Relaxed point defects in CaSiSc8S10 (P1)

Each is one defect in a periodic cell, named by the atoms that it adds and removes. Nearby atoms may have rearranged, and its site needn't be the most stable one. Unless it was free, the lattice is the bulk crystal's, which may come from another functional.

One interstitial He atom (Ca3HeS30Sc24Si3), relaxed in r2SCAN with the lattice free:
61
Lattice="-3.2473 5.2134 7.8398 -7.5365 2.8566 -7.7811 2.119 -16.1064 -0.0903" pbc="T T T"
Sc -5.419 -13.232 -7.869
Sc -6.439 -6.917 -7.136
S -5.325 -4.642 -6.406
Sc -7.461 -0.668 -6.326
Sc -6.449 -10.373 -5.687
S -6.519 1.71 -5.727
S -5.321 -8.03 -5.089
Sc -4.299 -5.738 -4.292
S -6.367 -1.816 -4.31
Sc -8.606 2.301 -4.241
S -5.495 -11.587 -3.605
Ca -7.545 -7.472 -3.573
S -3.3 -3.51 -3.56
Ca -5.364 0.573 -3.533
He -4.309 -9.221 -2.876
S -2.098 -13.194 -2.835
S -6.397 -5.136 -2.784
Sc -1.065 -10.912 -2.212
Sc -5.37 -2.849 -2.161
S -3.257 -6.794 -2.092
Sc -9.672 5.205 -2.107
S -7.569 1.236 -2.05
Sc -8.646 -4.508 -1.473
Sc -2.159 -4.509 -1.481
Sc -6.464 3.533 -1.429
S -6.522 -8.603 -1.321
S -4.322 -0.56 -1.297
S -3.188 -10.36 -0.68
Sc -5.392 -6.298 -0.677
S -7.505 -2.282 -0.666
S -1.022 -2.291 -0.667
Sc -3.211 1.747 -0.64
Sc -9.692 1.76 -0.631
Si 0.017 -12.066 -0.054
Sc -2.174 -8.034 -0.042
Si -4.283 -4.004 -0.004
Sc -6.477 0.025 0.003
Si -8.583 4.053 0.047
S -7.589 -5.724 0.639
S -1.101 -5.737 0.626
Sc -5.381 -9.77 0.672
Sc -3.201 -1.721 0.706
S -5.406 2.318 0.679
Sc -2.104 -11.577 1.424
S -4.269 -7.492 1.387
S -2.096 0.557 1.431
Sc -6.409 -3.511 1.458
S -1.16 -9.192 2.013
Sc -3.201 -5.171 2.141
S -5.464 -1.133 2.059
Sc -7.512 2.891 2.196
S -2.073 -2.848 2.77
S -6.372 5.214 2.826
Sc -3.244 -8.591 3.503
S -5.294 -4.665 3.467
S -3.128 3.386 3.527
S -2.243 -6.361 4.231
Ca -4.312 -2.27 4.253
S -3.165 0.066 5.046
S -2.214 -9.664 5.691
S -3.272 -3.403 6.488
